Relaxed structures from a DFT study of the fcc Cu(111) / C49 HfSi2(001) junction

They can include metastable forms and reference structures, such as a clean host or a free molecule. Learned potentials proposed many of the starting structures, and made any amorphous part.

The stack (Cu95Hf28Si56), relaxed in r2SCAN under constraints:
179
Lattice="9.1212 0 0 -0.6952 11.614 0 0 0 35" pbc="T T F"
Cu 5.145 0.367 6.5
Cu 2.708 0.979 6.5
Cu 0.271 1.59 6.5
Cu 6.955 2.201 6.5
Cu 4.519 2.812 6.5
Cu 2.082 3.424 6.5
Cu 8.766 4.035 6.5
Cu 6.329 4.646 6.5
Cu 3.892 5.258 6.5
Cu 1.455 5.869 6.5
Cu 8.14 6.48 6.5
Cu 5.703 7.091 6.5
Cu 3.266 7.703 6.5
Cu 0.829 8.314 6.5
Cu 7.513 8.925 6.5
Cu 5.076 9.536 6.5
Cu 2.639 10.148 6.5
Cu 0.202 10.759 6.5
Cu 6.887 11.37 6.5
Cu 1.317 0.538 8.559
Cu 8.001 1.15 8.559
Cu 5.564 1.761 8.559
Cu 3.127 2.372 8.559
Cu 0.691 2.983 8.559
Cu 7.375 3.595 8.559
Cu 4.938 4.206 8.559
Cu 2.501 4.817 8.559
Cu 0.064 5.429 8.559
Cu 6.748 6.04 8.559
Cu 4.312 6.651 8.559
Cu 1.875 7.262 8.559
Cu 8.559 7.874 8.559
Cu 6.122 8.485 8.559
Cu 3.685 9.096 8.559
Cu 1.248 9.707 8.559
Cu 7.933 10.319 8.559
Cu 5.496 10.93 8.559
Cu 3.059 11.541 8.559
Cu 9.015 0.1 10.581
Cu 4.197 1.329 10.578
Cu 1.723 1.937 10.564
Cu 8.395 2.584 10.619
Cu 6.001 3.175 10.619
Cu 3.554 3.762 10.571
Cu 1.093 4.385 10.642
Cu 7.803 4.999 10.638
Cu 5.367 5.612 10.587
Cu 2.908 6.197 10.622
Cu 0.495 6.809 10.626
Cu 7.163 7.442 10.626
Cu 4.725 8.063 10.64
Cu 2.282 8.645 10.596
Cu -0.174 9.229 10.598
Cu 4.096 10.507 10.644
Cu 1.634 11.073 10.554
Cu 6.597 0.739 10.658
Cu 6.528 9.886 10.651
Cu 2.796 0.849 12.486
Cu 0.298 1.533 12.559
Cu 4.655 2.723 12.616
Cu 2.196 3.321 12.597
Cu 4.011 5.134 12.602
Cu 2.64 10.034 12.632
Cu 0.182 10.602 12.564
Cu 6.443 4.562 12.692
Cu 8.245 6.388 12.672
Cu 5.781 6.976 12.667
Cu 3.303 7.583 12.651
Cu 0.884 8.183 12.685
Cu 5.122 9.491 12.747
Cu 6.911 11.32 12.69
Cu 5.212 0.289 12.792
Cu 7.029 2.148 12.812
Cu 8.86 3.988 12.83
Cu 1.522 5.751 12.794
Cu 7.546 8.818 12.768
Cu 1.389 0.414 14.367
Cu 3.331 2.115 14.5
Cu 0.995 2.79 14.646
Cu 4.331 6.512 14.636
Cu 2.763 4.63 14.67
Cu 6.96 5.889 14.742
Cu 3.569 8.959 14.662
Cu 1.121 9.633 14.715
Cu 2.987 11.354 14.692
Cu 8.196 1.139 14.787
Cu 5.15 4.007 14.785
Cu 8.607 7.71 14.809
Cu 6.066 8.301 14.763
Cu 7.807 10.32 14.773
Cu 1.871 7.187 14.862
Cu 5.697 1.523 15.008
Cu 7.587 3.502 14.984
Cu 0.446 5.116 15.454
Cu 5.149 10.621 15.621
Si 2.534 5.8 16.692
Si 4.668 8.566 16.712
Si 6.874 11.611 16.731
Si 0.295 2.933 16.754
Hf 1.217 0.106 16.909
Si 4.032 0.347 16.886
Hf 3.264 3.044 16.941
Si 6.046 3.213 16.889
Si 8.119 6.186 16.907
Si 1.15 8.943 16.897
Hf 5.396 5.896 16.997
Hf 7.479 8.855 17.024
Si 5.02 1.766 18.634
Si 1.531 2.083 18.65
Si 2.246 10.455 18.606
Hf 7.794 1.95 18.683
Si 7.114 4.658 18.67
Hf 0.77 4.862 18.68
Si 3.621 4.971 18.683
Si 0.107 7.567 18.677
Hf 2.895 7.738 18.659
Si 5.769 7.865 18.714
Hf 5.034 10.655 18.669
Si 7.92 10.794 18.71
Si 7.38 0.049 20.525
Hf 1.205 0.125 20.514
Si 3.98 0.299 20.5
Si 0.357 2.945 20.513
Hf 3.284 3.014 20.515
Si 6.071 3.216 20.52
Si 2.448 5.852 20.521
Hf 5.384 5.923 20.525
Si 8.171 6.112 20.527
Si 4.557 8.764 20.519
Hf 7.513 8.833 20.532
Si 1.178 9.024 20.506
Si 5.007 1.766 22.347
Hf 7.788 1.965 22.349
Hf 0.767 4.864 22.349
Hf 2.88 7.768 22.345
Si 2.213 10.48 22.346
Hf 4.989 10.673 22.346
Si 1.591 2.043 22.355
Si 7.111 4.671 22.351
Si 3.691 4.941 22.355
Si 0.103 7.578 22.351
Si 5.801 7.851 22.356
Si 7.92 10.757 22.356
Si 7.378 0.041 24.191
Hf 1.198 0.111 24.191
Si 3.966 0.311 24.191
Si 0.363 2.945 24.191
Hf 3.305 3.014 24.191
Si 6.073 3.215 24.191
Si 2.47 5.848 24.191
Hf 5.411 5.918 24.191
Si 8.179 6.118 24.191
Si 4.576 8.752 24.191
Hf 7.518 8.821 24.191
Si 1.165 9.022 24.191
Si 5.014 1.765 26.017
Si 1.603 2.036 26.017
Hf 7.782 1.966 26.017
Si 7.121 4.669 26.017
Hf 0.767 4.87 26.017
Si 3.709 4.939 26.017
Si 0.106 7.572 26.017
Hf 2.874 7.773 26.017
Si 5.816 7.843 26.017
Si 2.212 10.476 26.017
Hf 4.98 10.677 26.017
Si 7.922 10.746 26.017
Si 7.378 0.041 27.844
Hf 1.198 0.111 27.844
Si 3.966 0.311 27.844
Si 0.363 2.945 27.844
Hf 3.305 3.014 27.844
Si 6.073 3.215 27.844
Si 2.47 5.848 27.844
Hf 5.411 5.918 27.844
Si 8.179 6.118 27.844
Si 4.576 8.752 27.844
Hf 7.518 8.821 27.844
Si 1.165 9.022 27.844

The stack (Cu95Hf28Si56), relaxed in r2SCAN under constraints:
179
Lattice="9.1212 0 0 -0.6952 11.614 0 0 0 35" pbc="T T F"
Cu 5.145 0.367 6.5
Cu 2.708 0.979 6.5
Cu 0.271 1.59 6.5
Cu 6.955 2.201 6.5
Cu 4.519 2.812 6.5
Cu 2.082 3.424 6.5
Cu 8.766 4.035 6.5
Cu 6.329 4.646 6.5
Cu 3.892 5.258 6.5
Cu 1.455 5.869 6.5
Cu 8.14 6.48 6.5
Cu 5.703 7.091 6.5
Cu 3.266 7.703 6.5
Cu 0.829 8.314 6.5
Cu 7.513 8.925 6.5
Cu 5.076 9.536 6.5
Cu 2.639 10.148 6.5
Cu 0.202 10.759 6.5
Cu 6.887 11.37 6.5
Cu 1.317 0.538 8.559
Cu 8.001 1.15 8.559
Cu 5.564 1.761 8.559
Cu 3.127 2.372 8.559
Cu 0.691 2.983 8.559
Cu 7.375 3.595 8.559
Cu 4.938 4.206 8.559
Cu 2.501 4.817 8.559
Cu 0.064 5.429 8.559
Cu 6.748 6.04 8.559
Cu 4.312 6.651 8.559
Cu 1.875 7.262 8.559
Cu 8.559 7.874 8.559
Cu 6.122 8.485 8.559
Cu 3.685 9.096 8.559
Cu 1.248 9.707 8.559
Cu 7.933 10.319 8.559
Cu 5.496 10.93 8.559
Cu 3.059 11.541 8.559
Cu 9.018 0.068 10.612
Cu 4.158 1.329 10.637
Cu 1.702 1.882 10.56
Cu 8.387 2.532 10.609
Cu 3.544 3.764 10.572
Cu 1.085 4.379 10.56
Cu 7.758 5.001 10.612
Cu 5.374 5.611 10.619
Cu 2.922 6.226 10.586
Cu 0.46 6.838 10.603
Cu 7.165 7.434 10.605
Cu 4.739 8.055 10.601
Cu 2.316 8.671 10.635
Cu -0.128 9.258 10.578
Cu 6.534 9.888 10.615
Cu 1.678 11.085 10.613
Cu 6.588 0.725 10.664
Cu 5.974 3.179 10.664
Cu 4.104 10.504 10.651
Cu 2.093 3.263 12.483
Cu 0.266 1.443 12.617
Cu 8.761 3.963 12.589
Cu 4.004 5.163 12.575
Cu 1.508 5.791 12.565
Cu 7.632 8.814 12.605
Cu 0.295 10.609 12.624
Cu 2.741 0.827 12.689
Cu 4.554 2.716 12.712
Cu 8.177 6.37 12.714
Cu 5.809 7.012 12.676
Cu 3.401 7.598 12.684
Cu 0.976 8.224 12.672
Cu 5.165 9.433 12.688
Cu 6.918 11.264 12.731
Cu 5.167 0.291 12.75
Cu 6.973 2.145 12.777
Cu 2.745 10.071 12.783
Cu 6.385 4.588 12.871
Cu 2.575 4.631 14.375
Cu 0.647 2.912 14.489
Cu 2.976 2.269 14.633
Cu 1.211 0.406 14.665
Cu 0.261 5.315 14.664
Cu 4.604 6.359 14.739
Cu 2.122 7.039 14.72
Cu -0.314 7.737 14.654
Cu 6.319 8.37 14.717
Cu 8.051 10.157 14.653
Cu 7.951 1.052 14.827
Cu 4.896 3.936 14.846
Cu 3.791 8.952 14.799
Cu 5.424 10.802 14.771
Cu 5.506 1.589 14.931
Cu 1.398 9.511 14.854
Cu 7.421 3.56 14.983
Cu 2.843 11.571 15.441
Cu 7.249 6.077 15.633
Si 3.685 2.16 16.741
Si 5.521 5.11 16.745
Si 7.725 8.148 16.699
Si 0.75 10.898 16.698
Si 7.037 1.885 16.882
Hf 0.709 2.045 16.936
Si -0.062 4.75 16.88
Hf 2.75 4.995 16.908
Si 2.124 7.766 16.89
Si 4.279 10.521 16.916
Hf 4.919 7.851 17.007
Hf 7.002 10.814 17.008
Si 2.442 3.013 18.637
Si 8.073 3.33 18.624
Si 1.027 6.256 18.6
Si 0.354 0.125 18.679
Hf 3.204 0.234 18.672
Si 5.978 0.44 18.667
Hf 5.298 3.148 18.676
Si 4.47 5.924 18.708
Hf 7.363 6.056 18.664
Si 6.628 8.84 18.706
Hf 0.381 8.97 18.656
Si 3.169 9.14 18.67
Si 7.023 1.883 20.511
Hf 0.688 2.084 20.506
Si 3.613 2.154 20.502
Si -0.009 4.798 20.49
Hf 2.763 4.972 20.505
Si 5.711 5.049 20.516
Si 2.098 7.687 20.499
Hf 4.883 7.879 20.525
Si 7.839 7.947 20.511
Si 4.226 10.599 20.519
Hf 7.012 10.788 20.514
Si 0.83 10.858 20.512
Si 0.28 0.158 22.342
Hf 3.204 0.236 22.338
Si 5.981 0.428 22.339
Si 2.379 3.055 22.343
Hf 5.304 3.133 22.337
Si 8.084 3.333 22.335
Si 4.476 5.956 22.344
Hf 7.408 6.039 22.334
Si 1.062 6.232 22.335
Hf 0.396 8.944 22.333
Si 6.596 8.862 22.344
Si 3.172 9.135 22.34
Si 7.019 1.885 24.176
Hf 0.666 2.085 24.176
Si 3.608 2.155 24.176
Si 0.004 4.788 24.176
Hf 2.772 4.989 24.176
Si 5.714 5.059 24.176
Si 2.111 7.692 24.176
Hf 4.879 7.892 24.176
Si 7.821 7.962 24.176
Si 4.217 10.595 24.176
Hf 6.985 10.796 24.176
Si 0.806 10.866 24.176
Si 0.261 0.16 26.003
Hf 3.203 0.23 26.003
Si 5.971 0.431 26.003
Si 2.368 3.064 26.003
Hf 5.31 3.134 26.003
Si 8.078 3.334 26.003
Si 4.475 5.967 26.003
Hf 7.416 6.037 26.003
Si 1.063 6.238 26.003
Hf 0.402 8.941 26.003
Si 6.581 8.871 26.003
Si 3.17 9.141 26.003
Si 7.019 1.885 27.829
Hf 0.666 2.085 27.829
Si 3.608 2.155 27.829
Si 0.004 4.788 27.829
Hf 2.772 4.989 27.829
Si 5.714 5.059 27.829
Si 2.111 7.692 27.829
Hf 4.879 7.892 27.829
Si 7.821 7.962 27.829
Si 4.217 10.595 27.829
Hf 6.985 10.796 27.829
Si 0.806 10.866 27.829

The stack (Cu95Hf28Si56), relaxed in r2SCAN under constraints:
179
Lattice="9.1212 0 0 -0.6952 11.614 0 0 0 35" pbc="T T F"
Cu 5.145 0.367 6.5
Cu 2.708 0.979 6.5
Cu 0.271 1.59 6.5
Cu 6.955 2.201 6.5
Cu 4.519 2.812 6.5
Cu 2.082 3.424 6.5
Cu 8.766 4.035 6.5
Cu 6.329 4.646 6.5
Cu 3.892 5.258 6.5
Cu 1.455 5.869 6.5
Cu 8.14 6.48 6.5
Cu 5.703 7.091 6.5
Cu 3.266 7.703 6.5
Cu 0.829 8.314 6.5
Cu 7.513 8.925 6.5
Cu 5.076 9.536 6.5
Cu 2.639 10.148 6.5
Cu 0.202 10.759 6.5
Cu 6.887 11.37 6.5
Cu 1.317 0.538 8.559
Cu 8.001 1.15 8.559
Cu 5.564 1.761 8.559
Cu 3.127 2.372 8.559
Cu 0.691 2.983 8.559
Cu 7.375 3.595 8.559
Cu 4.938 4.206 8.559
Cu 2.501 4.817 8.559
Cu 0.064 5.429 8.559
Cu 6.748 6.04 8.559
Cu 4.312 6.651 8.559
Cu 1.875 7.262 8.559
Cu 8.559 7.874 8.559
Cu 6.122 8.485 8.559
Cu 3.685 9.096 8.559
Cu 1.248 9.707 8.559
Cu 7.933 10.319 8.559
Cu 5.496 10.93 8.559
Cu 3.059 11.541 8.559
Cu 9.034 0.115 10.647
Cu 6.578 0.664 10.555
Cu 4.139 1.31 10.601
Cu 8.42 2.548 10.578
Cu 5.956 3.16 10.559
Cu 3.503 3.779 10.607
Cu 1.117 4.384 10.623
Cu 7.792 5.005 10.587
Cu 5.334 5.617 10.607
Cu 2.916 6.208 10.59
Cu 0.491 6.838 10.593
Cu 7.195 7.456 10.63
Cu 4.75 8.039 10.571
Cu 2.283 8.668 10.611
Cu 6.548 9.866 10.616
Cu 4.074 10.456 10.603
Cu 1.725 1.958 10.665
Cu -0.149 9.289 10.66
Cu 1.639 11.118 10.669
Cu 6.974 2.048 12.479
Cu 5.145 0.21 12.593
Cu 4.501 2.743 12.577
Cu 8.866 3.951 12.6
Cu 6.384 4.566 12.572
Cu 1.553 5.789 12.649
Cu 3.388 7.586 12.571
Cu 5.161 9.384 12.635
Cu 0.318 1.513 12.738
Cu 3.919 5.141 12.707
Cu 8.276 6.383 12.672
Cu 5.867 7.015 12.66
Cu 0.913 8.216 12.683
Cu 2.67 10.048 12.723
Cu 6.916 11.225 12.682
Cu 2.729 0.928 12.764
Cu 7.604 8.856 12.808
Cu 0.218 10.689 12.781
Cu 2.114 3.367 12.89
Cu 5.527 1.673 14.439
Cu 7.454 3.386 14.408
Cu 7.864 1.026 14.627
Cu 5.145 4.076 14.65
Cu 4.591 6.516 14.605
Cu 3.775 8.91 14.635
Cu 7.006 5.81 14.71
Cu 2.089 7.12 14.66
Cu 5.397 10.789 14.675
Cu 0.389 5.146 14.754
Cu -0.457 7.725 14.79
Cu 1.231 9.558 14.776
Cu 3.041 11.479 14.803
Cu 6.253 8.28 14.946
Cu 1.312 0.366 14.955
Cu 3.192 2.385 14.959
Cu 0.643 2.688 14.961
Cu 7.828 10.284 15.201
Cu 3.107 4.951 15.693
Si 8.613 1.08 16.726
Si 1.354 4.021 16.737
Si 3.584 7.085 16.65
Si 5.783 9.831 16.722
Si 2.895 0.8 16.868
Hf 5.688 0.962 16.919
Si 4.923 3.681 16.903
Hf 7.723 3.929 16.915
Si 7.118 6.69 16.851
Si 0.118 9.465 16.904
Hf 0.78 6.774 16.995
Hf 2.87 9.746 16.996
Si 7.409 1.947 18.638
Si 3.926 2.249 18.618
Si 6.005 5.192 18.597
Hf 5.363 7.895 18.642
Hf 1.147 2.067 18.66
Si 0.329 4.85 18.704
Hf 3.219 4.98 18.657
Si 2.495 7.765 18.685
Si 8.152 8.064 18.658
Si 4.638 10.662 18.675
Hf 7.49 10.777 18.672
Si 1.14 10.977 18.652
Si 2.877 0.807 20.504
Hf 5.665 1.009 20.499
Si 8.59 1.084 20.497
Si 4.966 3.724 20.484
Hf 7.74 3.902 20.5
Si 1.568 3.967 20.508
Si 7.079 6.617 20.493
Hf 0.745 6.805 20.515
Si 3.697 6.876 20.501
Si 0.083 9.522 20.51
Hf 2.869 9.711 20.506
Si 5.811 9.781 20.506
Si 7.356 1.982 22.338
Hf 1.16 2.058 22.331
Si 3.94 2.258 22.329
Si 0.334 4.881 22.337
Hf 3.263 4.966 22.326
Si 6.038 5.159 22.329
Si 2.453 7.788 22.338
Hf 5.374 7.87 22.327
Si 8.151 8.06 22.333
Si 4.563 10.697 22.335
Hf 7.487 10.776 22.332
Si 1.142 10.966 22.333
Si 2.874 0.81 24.171
Hf 5.642 1.011 24.171
Si 8.584 1.08 24.171
Si 4.981 3.714 24.171
Hf 7.749 3.914 24.171
Si 1.57 3.984 24.171
Si 7.088 6.617 24.171
Hf 0.734 6.818 24.171
Si 3.676 6.887 24.171
Si 0.073 9.521 24.171
Hf 2.841 9.721 24.171
Si 5.783 9.791 24.171
Si 7.345 1.989 25.998
Hf 1.165 2.059 25.998
Si 3.933 2.26 25.998
Si 0.33 4.893 25.998
Hf 3.272 4.962 25.998
Si 6.04 5.163 25.998
Si 2.437 7.796 25.998
Hf 5.378 7.866 25.998
Si 8.146 8.067 25.998
Si 4.543 10.7 25.998
Hf 7.485 10.769 25.998
Si 1.132 10.97 25.998
Si 2.874 0.81 27.824
Hf 5.642 1.011 27.824
Si 8.584 1.08 27.824
Si 4.981 3.714 27.824
Hf 7.749 3.914 27.824
Si 1.57 3.984 27.824
Si 7.088 6.617 27.824
Hf 0.734 6.818 27.824
Si 3.676 6.887 27.824
Si 0.073 9.521 27.824
Hf 2.841 9.721 27.824
Si 5.783 9.791 27.824

The stack (Cu93Hf28Si56), relaxed in r2SCAN under constraints:
177
Lattice="9.1212 0 0 -0.6952 11.614 0 0 0 35" pbc="T T F"
Cu 5.145 0.367 6.5
Cu 2.708 0.979 6.5
Cu 0.271 1.59 6.5
Cu 6.955 2.201 6.5
Cu 4.519 2.812 6.5
Cu 2.082 3.424 6.5
Cu 8.766 4.035 6.5
Cu 6.329 4.646 6.5
Cu 3.892 5.258 6.5
Cu 1.455 5.869 6.5
Cu 8.14 6.48 6.5
Cu 5.703 7.091 6.5
Cu 3.266 7.703 6.5
Cu 0.829 8.314 6.5
Cu 7.513 8.925 6.5
Cu 5.076 9.536 6.5
Cu 2.639 10.148 6.5
Cu 0.202 10.759 6.5
Cu 6.887 11.37 6.5
Cu 1.317 0.538 8.559
Cu 8.001 1.15 8.559
Cu 5.564 1.761 8.559
Cu 3.127 2.372 8.559
Cu 0.691 2.983 8.559
Cu 7.375 3.595 8.559
Cu 4.938 4.206 8.559
Cu 2.501 4.817 8.559
Cu 0.064 5.429 8.559
Cu 6.748 6.04 8.559
Cu 4.312 6.651 8.559
Cu 1.875 7.262 8.559
Cu 8.559 7.874 8.559
Cu 6.122 8.485 8.559
Cu 3.685 9.096 8.559
Cu 1.248 9.707 8.559
Cu 7.933 10.319 8.559
Cu 5.496 10.93 8.559
Cu 3.059 11.541 8.559
Cu 4.192 1.315 10.544
Cu 9.02 0.119 10.628
Cu 6.613 0.701 10.592
Cu 1.734 1.917 10.614
Cu 8.458 2.547 10.587
Cu 6.001 3.169 10.585
Cu 3.561 3.779 10.627
Cu 1.13 4.376 10.584
Cu 7.795 4.997 10.62
Cu 5.352 5.614 10.65
Cu 2.921 6.216 10.627
Cu 0.458 6.811 10.576
Cu 7.127 7.435 10.612
Cu 2.281 8.648 10.626
Cu -0.193 9.261 10.574
Cu 1.656 11.074 10.574
Cu 4.706 8.062 10.651
Cu 6.496 9.905 10.652
Cu 4.06 10.467 10.663
Cu 2.873 0.833 12.534
Cu 5.286 0.244 12.618
Cu 7.11 2.086 12.557
Cu 4.637 2.652 12.592
Cu 2.169 3.301 12.649
Cu -0.233 3.91 12.619
Cu 1.48 5.782 12.621
Cu 0.816 8.214 12.575
Cu 7.52 8.848 12.647
Cu 0.24 10.64 12.562
Cu 6.422 4.534 12.689
Cu 3.959 5.188 12.747
Cu 8.157 6.447 12.684
Cu 5.705 7.054 12.73
Cu 3.296 7.582 12.741
Cu 0.384 1.459 12.814
Cu 5.11 9.458 12.836
Cu 2.61 9.978 12.819
Cu 6.998 11.302 12.824
Cu 1.787 0.085 14.522
Cu 5.916 1.545 14.609
Cu 3.195 2.162 14.603
Cu 7.548 3.338 14.64
Cu 4.967 3.917 14.633
Cu -0.041 5.327 14.619
Cu 1.633 7.279 14.624
Cu -0.087 9.314 14.591
Cu 2.331 4.712 14.675
Cu 6.649 5.959 14.677
Cu 3.478 11.285 14.703
Cu 0.779 2.825 14.881
Cu 6.523 8.473 14.871
Cu 3.81 8.768 14.897
Cu 5.872 10.796 14.97
Cu 8.648 0.567 15.297
Cu 4.046 6.262 15.363
Si 7.82 9.99 16.416
Si 1.583 1.266 16.502
Si 3.664 4.11 16.544
Si 5.826 7.066 16.594
Hf 8.646 7.216 16.643
Si 7.138 1.667 16.705
Si 0.157 4.449 16.719
Hf 1.607 10.071 16.677
Si 4.326 10.317 16.742
Si 2.368 7.42 16.752
Hf 4.412 1.406 16.852
Hf 6.483 4.343 16.852
Hf 8.906 0.323 18.439
Si 1.235 5.945 18.426
Si -0.145 9.162 18.422
Si 6.137 0.145 18.479
Si 2.643 0.405 18.477
Si 8.232 3.042 18.487
Hf 1.895 3.218 18.464
Si 4.768 3.364 18.535
Hf 4.038 6.139 18.503
Si 6.962 6.28 18.514
Si 3.333 8.859 18.476
Hf 6.122 9.052 18.45
Si 1.459 1.316 20.307
Hf 4.396 1.395 20.325
Si 7.188 1.589 20.325
Si 3.555 4.245 20.332
Hf 6.527 4.317 20.339
Si 0.185 4.502 20.316
Si 5.71 7.154 20.32
Hf 8.649 7.223 20.329
Si 2.294 7.393 20.319
Si 7.806 10.032 20.292
Hf 1.6 10.099 20.322
Si 4.393 10.305 20.326
Hf 8.902 0.338 22.141
Hf 1.889 3.24 22.143
Hf 4.006 6.152 22.147
Hf 6.111 9.06 22.144
Si 6.127 0.149 22.15
Si 2.701 0.415 22.15
Si 8.237 3.052 22.151
Si 4.812 3.327 22.154
Si 1.227 5.954 22.152
Si 6.935 6.237 22.156
Si 3.33 8.858 22.151
Si -0.092 9.138 22.153
Si 1.484 1.324 23.987
Hf 4.426 1.394 23.987
Si 7.194 1.595 23.987
Si 3.591 4.228 23.987
Hf 6.533 4.298 23.987
Si 0.18 4.498 23.987
Si 5.698 7.131 23.987
Hf 8.639 7.201 23.987
Si 2.286 7.402 23.987
Si 7.804 10.035 23.987
Hf 1.625 10.105 23.987
Si 4.393 10.305 23.987
Si 6.135 0.145 25.813
Hf 8.903 0.346 25.813
Si 2.724 0.415 25.813
Si 8.242 3.049 25.813
Hf 1.889 3.249 25.813
Si 4.831 3.319 25.813
Si 1.227 5.952 25.813
Hf 3.995 6.153 25.813
Si 6.937 6.222 25.813
Si 3.334 8.856 25.813
Si -0.078 9.126 25.813
Hf 6.102 9.056 25.813
Si 1.484 1.324 27.639
Hf 4.426 1.394 27.639
Si 7.194 1.595 27.639
Si 3.591 4.228 27.639
Hf 6.533 4.298 27.639
Si 0.18 4.498 27.639
Si 5.698 7.131 27.639
Hf 8.639 7.201 27.639
Si 2.286 7.402 27.639
Si 7.804 10.035 27.639
Hf 1.625 10.105 27.639
Si 4.393 10.305 27.639

The stack (Cu94Hf28Si56), relaxed in r2SCAN under constraints:
178
Lattice="9.1212 0 0 -0.6952 11.614 0 0 0 35" pbc="T T F"
Cu 5.145 0.367 6.5
Cu 2.708 0.979 6.5
Cu 0.271 1.59 6.5
Cu 6.955 2.201 6.5
Cu 4.519 2.812 6.5
Cu 2.082 3.424 6.5
Cu 8.766 4.035 6.5
Cu 6.329 4.646 6.5
Cu 3.892 5.258 6.5
Cu 1.455 5.869 6.5
Cu 8.14 6.48 6.5
Cu 5.703 7.091 6.5
Cu 3.266 7.703 6.5
Cu 0.829 8.314 6.5
Cu 7.513 8.925 6.5
Cu 5.076 9.536 6.5
Cu 2.639 10.148 6.5
Cu 0.202 10.759 6.5
Cu 6.887 11.37 6.5
Cu 1.317 0.538 8.559
Cu 8.001 1.15 8.559
Cu 5.564 1.761 8.559
Cu 3.127 2.372 8.559
Cu 0.691 2.983 8.559
Cu 7.375 3.595 8.559
Cu 4.938 4.206 8.559
Cu 2.501 4.817 8.559
Cu 0.064 5.429 8.559
Cu 6.748 6.04 8.559
Cu 4.312 6.651 8.559
Cu 1.875 7.262 8.559
Cu 8.559 7.874 8.559
Cu 6.122 8.485 8.559
Cu 3.685 9.096 8.559
Cu 1.248 9.707 8.559
Cu 7.933 10.319 8.559
Cu 5.496 10.93 8.559
Cu 3.059 11.541 8.559
Cu 9.01 0.092 10.601
Cu 4.149 1.32 10.607
Cu 1.697 1.937 10.573
Cu 8.358 2.559 10.615
Cu 3.539 3.771 10.594
Cu 1.08 4.385 10.612
Cu 7.795 4.982 10.596
Cu 5.374 5.606 10.576
Cu 2.951 6.231 10.618
Cu 0.513 6.813 10.565
Cu 7.183 7.437 10.602
Cu 4.746 8.055 10.634
Cu 2.321 8.657 10.602
Cu -0.151 9.245 10.603
Cu 4.1 10.495 10.621
Cu 1.653 11.092 10.595
Cu 6.593 0.728 10.656
Cu 5.95 3.145 10.662
Cu 6.535 9.888 10.653
Cu 2.685 0.923 12.598
Cu 0.225 1.523 12.588
Cu 2.144 3.335 12.582
Cu 6.451 4.567 12.636
Cu 4.058 5.149 12.633
Cu 8.308 6.349 12.59
Cu 5.829 6.981 12.65
Cu 0.96 8.161 12.595
Cu 0.209 10.627 12.599
Cu 5.154 0.253 12.691
Cu 4.497 2.679 12.719
Cu 8.801 3.904 12.748
Cu 1.639 5.77 12.651
Cu 7.583 8.798 12.709
Cu 5.122 9.453 12.714
Cu 2.691 10.027 12.687
Cu 3.404 7.639 12.756
Cu 6.898 11.307 12.757
Cu 6.944 2.14 12.864
Cu 1.152 0.443 14.504
Cu 1.036 2.821 14.629
Cu 2.885 4.492 14.644
Cu -0.363 7.666 14.629
Cu 1.141 9.57 14.617
Cu 2.797 11.521 14.621
Cu 5.359 3.895 14.682
Cu 0.446 5.232 14.671
Cu 7.017 5.911 14.672
Cu 4.479 6.467 14.731
Cu 6.058 8.346 14.721
Cu 5.384 1.466 14.795
Cu 2.104 7.035 14.812
Cu 7.857 10.171 14.785
Cu 5.408 10.755 14.882
Cu 7.949 1.091 14.962
Cu 3.464 9.13 15.4
Cu 7.934 3.575 15.533
Si 6.179 2.598 16.634
Si 8.36 5.628 16.636
Si 1.371 8.385 16.625
Hf 3.369 2.444 16.69
Si 3.629 11.292 16.659
Si 0.579 2.2 16.78
Si 2.754 5.237 16.789
Si 4.907 8.009 16.837
Si 6.98 10.971 16.829
Hf 5.556 5.342 16.931
Hf 7.634 8.287 16.946
Hf 0.659 11.124 16.89
Si 3.082 0.526 18.549
Si 1.684 3.708 18.492
Hf 5.944 0.631 18.591
Si 8.716 0.803 18.554
Si 5.072 3.388 18.584
Hf 8.005 3.525 18.569
Si 7.264 6.312 18.634
Hf 1.024 6.435 18.569
Si 3.804 6.617 18.586
Si 0.292 9.207 18.613
Hf 3.144 9.334 18.584
Si 5.916 9.53 18.597
Si 0.635 2.273 20.402
Hf 3.405 2.449 20.425
Si 6.335 2.535 20.416
Si 2.736 5.153 20.407
Hf 5.515 5.346 20.431
Si 8.483 5.412 20.425
Si 4.86 8.07 20.434
Si 1.476 8.325 20.43
Hf 7.648 8.26 20.437
Si 6.968 10.971 20.433
Hf 0.636 11.175 20.421
Si 3.558 11.251 20.412
Hf 5.944 0.61 22.247
Si 8.724 0.806 22.248
Hf 8.046 3.509 22.245
Si 1.701 3.704 22.249
Hf 1.035 6.414 22.246
Hf 3.148 9.324 22.25
Si 3.02 0.53 22.257
Si 5.115 3.429 22.258
Si 7.234 6.329 22.256
Si 3.811 6.607 22.254
Si 0.226 9.244 22.256
Si 5.923 9.516 22.256
Si 0.643 2.26 24.089
Hf 3.411 2.46 24.089
Si 6.353 2.53 24.089
Si 2.75 5.163 24.089
Hf 5.518 5.364 24.089
Si 8.46 5.434 24.089
Si 4.856 8.067 24.089
Si 1.445 8.337 24.089
Hf 7.624 8.267 24.089
Si 6.963 10.97 24.089
Hf 0.61 11.171 24.089
Si 3.551 11.241 24.089
Si 3.007 0.535 25.916
Hf 5.949 0.605 25.916
Si 8.717 0.806 25.916
Si 5.114 3.439 25.916
Hf 8.055 3.509 25.916
Si 1.702 3.709 25.916
Si 7.22 6.342 25.916
Hf 1.041 6.412 25.916
Si 3.809 6.613 25.916
Si 0.205 9.246 25.916
Hf 3.147 9.316 25.916
Si 5.915 9.516 25.916
Si 0.643 2.26 27.742
Hf 3.411 2.46 27.742
Si 6.353 2.53 27.742
Si 2.75 5.163 27.742
Hf 5.518 5.364 27.742
Si 8.46 5.434 27.742
Si 4.856 8.067 27.742
Si 1.445 8.337 27.742
Hf 7.624 8.267 27.742
Si 6.963 10.97 27.742
Hf 0.61 11.171 27.742
Si 3.551 11.241 27.742
